Relaxed structures from a DFT study of HfCp2Cl2 adsorbed on Si0.5Ge0.5(100)-(2×1), with one H on each dimer atom

They can include metastable forms and reference structures, such as a clean host or a free molecule. Learned potentials proposed many of the starting structures, and made any amorphous part.

A slab (C10Cl2Ge28H34HfSi28), relaxed in r2SCAN+rVV10 with the first 32 atoms held:
103
Lattice="11.0667 0 0 0 11.0667 0 0 0 32" pbc="T T F"
H 3.598 0.842 5.015
H 9.121 0.841 5.006
H 4.704 1.916 5.021
H 10.257 1.954 5.036
H 0.807 3.582 5.037
H 6.372 3.599 5.017
H 1.93 4.685 5.029
H 7.483 4.721 5.046
H 9.133 6.326 5.044
H 3.584 6.371 5
H 4.724 7.489 5.036
H 10.237 7.505 5.044
H 0.831 9.102 5.049
H 6.342 9.119 5.042
H 1.928 10.234 5.017
H 7.467 10.225 5.018
Ge 2.767 0 5.959
Ge 8.3 0 5.959
Si 0 2.767 5.959
Ge 5.533 2.767 5.959
Ge 2.767 5.533 5.959
Si 8.3 5.533 5.959
Si 0 8.3 5.959
Si 5.533 8.3 5.959
Si 1.383 1.383 7.343
Ge 6.917 1.383 7.343
Si 4.15 4.15 7.343
Ge 9.683 4.15 7.343
Si 1.383 6.917 7.343
Si 6.917 6.917 7.343
Ge 4.15 9.683 7.343
Ge 9.683 9.683 7.343
Si 2.725 2.807 8.677
Si 0.052 5.513 8.704
Ge 5.532 5.533 8.72
Ge 2.753 8.275 8.739
Si 8.259 8.303 8.69
Si 5.549 11.048 8.715
Ge 11.064 0.045 8.759
Ge 8.331 2.741 8.785
Ge 4.12 1.386 9.989
Ge 9.669 6.901 9.988
Si 1.37 4.131 10.139
Si 6.932 4.162 10.058
Si 1.394 9.696 10.051
Si 9.715 1.401 10.225
Ge 4.156 6.913 10.222
Ge 6.904 9.666 10.169
Si 2.769 11.048 11.347
Ge 5.532 2.784 11.371
Si 8.281 5.542 11.351
Ge 11.059 8.321 11.367
Si 0.035 2.767 11.577
Ge 2.725 5.494 11.632
Si 5.531 8.301 11.633
Ge 8.342 11.063 11.629
Si 1.454 1.279 12.805
Si 6.985 6.838 12.829
Si 4.075 9.764 12.833
Ge 6.835 1.441 12.928
Ge 9.632 4.242 12.852
Ge 1.285 6.989 12.949
Si 9.779 9.613 12.904
Ge 4.225 4.082 12.967
Si 5.003 0.442 14.092
Ge 3.265 2.152 14.114
Si 6.075 5.085 14.116
Si 10.502 6.069 14.131
Ge 8.781 7.795 14.104
Ge 2.265 8.881 14.139
Si 0.507 10.593 14.066
Ge 7.78 3.325 14.163
H 5.341 0.042 15.492
H 5.762 5.52 15.508
H 10.793 5.695 15.54
H 8.352 8.162 15.534
H 0.153 11.021 15.454
H 2.836 2.436 15.556
H 8.191 2.984 15.608
H 2.665 8.563 15.587
H 0.425 3.379 15.983
Cl 2.647 5.384 16.225
H 4.953 3.379 16.571
C 0.452 3.239 17.052
H 1.541 1.313 17.269
C 4.725 3.399 17.625
C 1.066 2.164 17.731
H 10.517 5.074 17.817
H 3.876 1.379 17.987
C 11 4.131 18.017
H 5.307 5.468 18.206
Hf 2.431 4.174 18.3
C 4.136 2.355 18.365
C 4.92 4.502 18.491
C 0.903 2.38 19.125
C 0.201 3.59 19.298
C 3.97 2.811 19.702
Cl 2.06 6.103 19.681
C 4.474 4.128 19.776
H 1.238 1.721 19.91
H 11.017 4.051 20.24
H 3.567 2.24 20.523
H 4.464 4.759 20.648

A slab (C10Cl2Ge28H34HfSi28), relaxed in r2SCAN+rVV10 with the first 32 atoms held:
103
Lattice="11.0667 0 0 0 11.0667 0 0 0 32" pbc="T T F"
H 3.598 0.842 5.015
H 9.121 0.841 5.006
H 4.704 1.916 5.021
H 10.257 1.954 5.036
H 0.807 3.582 5.037
H 6.372 3.599 5.017
H 1.93 4.685 5.029
H 7.483 4.721 5.046
H 9.133 6.326 5.044
H 3.584 6.371 5
H 4.724 7.489 5.036
H 10.237 7.505 5.044
H 0.831 9.102 5.049
H 6.342 9.119 5.042
H 1.928 10.234 5.017
H 7.467 10.225 5.018
Ge 2.767 0 5.959
Ge 8.3 0 5.959
Si 0 2.767 5.959
Ge 5.533 2.767 5.959
Ge 2.767 5.533 5.959
Si 8.3 5.533 5.959
Si 0 8.3 5.959
Si 5.533 8.3 5.959
Si 1.383 1.383 7.343
Ge 6.917 1.383 7.343
Si 4.15 4.15 7.343
Ge 9.683 4.15 7.343
Si 1.383 6.917 7.343
Si 6.917 6.917 7.343
Ge 4.15 9.683 7.343
Ge 9.683 9.683 7.343
Si 2.725 2.808 8.677
Si 0.052 5.513 8.704
Ge 5.532 5.533 8.721
Ge 2.753 8.275 8.74
Si 8.259 8.303 8.69
Si 5.549 11.048 8.715
Ge 11.065 0.045 8.76
Ge 8.332 2.741 8.785
Ge 4.12 1.387 9.988
Ge 9.67 6.902 9.987
Si 1.371 4.132 10.14
Si 6.933 4.162 10.058
Si 1.395 9.697 10.052
Si 9.717 1.401 10.226
Ge 4.156 6.913 10.222
Ge 6.905 9.667 10.168
Si 8.282 5.543 11.35
Si 2.77 11.05 11.348
Ge 5.533 2.783 11.371
Ge 11.06 8.322 11.369
Si 0.037 2.768 11.578
Ge 2.725 5.494 11.633
Si 5.531 8.302 11.632
Ge 8.343 11.063 11.63
Si 1.457 1.281 12.807
Si 6.987 6.84 12.826
Si 4.076 9.765 12.832
Ge 6.836 1.441 12.927
Ge 9.634 4.244 12.851
Si 9.781 9.615 12.905
Ge 4.227 4.082 12.967
Ge 1.286 6.991 12.952
Si 5.006 0.442 14.092
Ge 3.27 2.153 14.117
Si 6.078 5.085 14.111
Si 10.502 6.07 14.133
Ge 8.782 7.796 14.104
Ge 2.266 8.883 14.141
Si 0.509 10.596 14.068
Ge 7.783 3.326 14.161
H 5.344 0.04 15.491
H 5.768 5.522 15.501
H 10.787 5.692 15.542
H 8.351 8.162 15.534
H 0.16 11.025 15.457
H 2.848 2.44 15.563
H 8.192 2.987 15.606
H 2.668 8.568 15.588
H 0.453 3.406 16.048
Cl 2.659 5.418 16.152
H 4.974 3.365 16.605
C 0.511 3.294 17.12
H 1.679 1.416 17.35
C 4.774 3.513 17.655
C 1.184 2.259 17.806
H 10.53 5.108 17.869
H 5.343 5.644 17.966
C 11.054 4.188 18.077
H 3.967 1.542 18.287
Hf 2.487 4.331 18.295
C 4.977 4.716 18.377
C 4.225 2.56 18.536
C 1.049 2.501 19.199
C 0.309 3.689 19.363
Cl 2.048 6.32 19.565
C 4.571 4.497 19.707
C 4.082 3.175 19.809
H 1.434 1.876 19.989
H 0.066 4.163 20.301
H 4.573 5.231 20.497
H 3.705 2.707 20.705

A slab (C10Cl2Ge28H34HfSi28), relaxed in r2SCAN+rVV10 with the first 32 atoms held:
103
Lattice="11.0667 0 0 0 11.0667 0 0 0 32" pbc="T T F"
H 3.598 0.842 5.015
H 9.121 0.841 5.006
H 4.704 1.916 5.021
H 10.257 1.954 5.036
H 0.807 3.582 5.037
H 6.372 3.599 5.017
H 1.93 4.685 5.029
H 7.483 4.721 5.046
H 9.133 6.326 5.044
H 3.584 6.371 5
H 4.724 7.489 5.036
H 10.237 7.505 5.044
H 0.831 9.102 5.049
H 6.342 9.119 5.042
H 1.928 10.234 5.017
H 7.467 10.225 5.018
Ge 2.767 0 5.959
Ge 8.3 0 5.959
Si 0 2.767 5.959
Ge 5.533 2.767 5.959
Ge 2.767 5.533 5.959
Si 8.3 5.533 5.959
Si 0 8.3 5.959
Si 5.533 8.3 5.959
Si 1.383 1.383 7.343
Ge 6.917 1.383 7.343
Si 4.15 4.15 7.343
Ge 9.683 4.15 7.343
Si 1.383 6.917 7.343
Si 6.917 6.917 7.343
Ge 4.15 9.683 7.343
Ge 9.683 9.683 7.343
Si 2.725 2.808 8.675
Si 0.053 5.512 8.701
Ge 5.533 5.533 8.723
Ge 2.754 8.276 8.742
Si 8.258 8.303 8.688
Si 5.549 11.048 8.713
Ge 11.064 0.044 8.761
Ge 8.331 2.741 8.787
Ge 4.119 1.386 9.985
Ge 9.671 6.901 9.981
Si 1.373 4.133 10.136
Si 6.931 4.161 10.063
Si 1.395 9.698 10.056
Si 9.714 1.4 10.228
Ge 4.159 6.917 10.225
Ge 6.904 9.666 10.166
Si 8.288 5.543 11.347
Ge 5.527 2.779 11.373
Ge 11.057 8.318 11.366
Si 2.771 11.055 11.35
Si 0.04 2.769 11.571
Ge 2.728 5.495 11.631
Si 5.534 8.308 11.638
Ge 8.336 11.057 11.63
Si 1.458 1.29 12.806
Ge 9.645 4.244 12.845
Si 6.999 6.843 12.825
Si 4.078 9.775 12.84
Ge 6.825 1.431 12.93
Ge 1.285 6.987 12.948
Si 9.778 9.61 12.903
Ge 4.22 4.077 12.969
Si 4.991 0.454 14.117
Ge 3.248 2.168 14.146
Ge 7.793 3.315 14.139
Si 6.094 5.07 14.082
Si 10.521 6.051 14.149
Ge 8.799 7.785 14.114
Ge 2.248 8.895 14.121
Si 0.499 10.606 14.057
H 5.341 0.038 15.508
H 5.816 5.49 15.481
H 10.832 5.648 15.55
H 8.358 8.167 15.537
H 0.156 11.023 15.451
H 2.788 2.482 15.577
H 8.187 2.989 15.593
H 2.621 8.588 15.575
H 4.907 7.827 16.008
Cl 2.896 5.615 16.276
H 4.963 3.334 16.463
C 5.066 7.79 17.075
H 7.01 6.73 17.241
C 4.978 3.525 17.525
C 6.162 7.185 17.726
H 6.997 4.396 17.838
H 3.228 8.752 17.884
C 4.182 8.281 18.062
H 2.944 2.884 18.166
C 6.04 4.108 18.244
Hf 4.185 5.779 18.306
C 3.914 3.279 18.425
C 5.967 7.324 19.126
C 4.749 8.006 19.328
C 5.634 4.221 19.602
C 4.33 3.69 19.709
Cl 2.315 6.071 19.78
H 6.642 6.987 19.896
H 4.301 8.236 20.282
H 6.229 4.607 20.415
H 3.734 3.657 20.606

A slab (C10Cl2Ge28H34HfSi28), relaxed in r2SCAN+rVV10 with the first 32 atoms held:
103
Lattice="11.0667 0 0 0 11.0667 0 0 0 32" pbc="T T F"
H 3.598 0.842 5.015
H 9.121 0.841 5.006
H 4.704 1.916 5.021
H 10.257 1.954 5.036
H 0.807 3.582 5.037
H 6.372 3.599 5.017
H 1.93 4.685 5.029
H 7.483 4.721 5.046
H 9.133 6.326 5.044
H 3.584 6.371 5
H 4.724 7.489 5.036
H 10.237 7.505 5.044
H 0.831 9.102 5.049
H 6.342 9.119 5.042
H 1.928 10.234 5.017
H 7.467 10.225 5.018
Ge 2.767 0 5.959
Ge 8.3 0 5.959
Si 0 2.767 5.959
Ge 5.533 2.767 5.959
Ge 2.767 5.533 5.959
Si 8.3 5.533 5.959
Si 0 8.3 5.959
Si 5.533 8.3 5.959
Si 1.383 1.383 7.343
Ge 6.917 1.383 7.343
Si 4.15 4.15 7.343
Ge 9.683 4.15 7.343
Si 1.383 6.917 7.343
Si 6.917 6.917 7.343
Ge 4.15 9.683 7.343
Ge 9.683 9.683 7.343
Si 2.725 2.808 8.675
Si 0.052 5.513 8.701
Ge 5.532 5.533 8.723
Ge 2.753 8.277 8.743
Si 8.258 8.303 8.688
Si 5.549 11.048 8.713
Ge 11.064 0.045 8.761
Ge 8.331 2.741 8.787
Ge 4.119 1.386 9.984
Ge 9.668 6.901 9.983
Si 1.372 4.134 10.136
Si 6.931 4.162 10.063
Si 1.394 9.698 10.057
Si 9.714 1.399 10.228
Ge 4.159 6.916 10.225
Ge 6.903 9.665 10.166
Ge 5.528 2.778 11.371
Si 8.284 5.544 11.351
Ge 11.055 8.319 11.368
Si 2.769 11.057 11.35
Si 0.039 2.77 11.572
Ge 2.727 5.496 11.631
Si 5.533 8.306 11.639
Ge 8.336 11.057 11.63
Si 1.458 1.292 12.809
Ge 9.643 4.245 12.845
Si 6.994 6.841 12.834
Si 4.077 9.777 12.837
Ge 6.825 1.43 12.929
Ge 1.283 6.989 12.948
Si 9.774 9.609 12.905
Ge 4.22 4.076 12.966
Si 4.991 0.454 14.114
Ge 3.251 2.17 14.147
Ge 7.793 3.313 14.141
Si 6.089 5.063 14.089
Si 10.519 6.052 14.149
Ge 8.796 7.785 14.118
Ge 2.246 8.899 14.118
Si 0.496 10.608 14.056
H 5.34 0.037 15.506
H 5.801 5.462 15.493
H 10.832 5.648 15.549
H 8.356 8.163 15.543
H 0.155 11.024 15.45
H 2.803 2.489 15.581
H 8.188 2.986 15.593
H 2.621 8.601 15.572
H 4.93 7.823 15.999
Cl 2.875 5.662 16.241
H 4.983 3.373 16.702
C 5.072 7.802 17.068
H 6.927 6.597 17.289
C 4.837 3.592 17.749
C 6.111 7.131 17.75
H 3.305 8.92 17.828
C 4.218 8.382 18.03
H 2.703 3.039 18.07
Hf 4.032 5.893 18.344
H 6.812 4.396 18.368
C 3.633 3.407 18.474
C 5.793 4.148 18.62
C 5.912 7.324 19.144
C 4.746 8.097 19.312
Cl 2.101 6.408 19.672
C 3.853 3.837 19.797
C 5.179 4.321 19.89
H 6.55 6.953 19.931
H 4.305 8.385 20.253
H 3.12 3.854 20.586
H 5.649 4.712 20.778
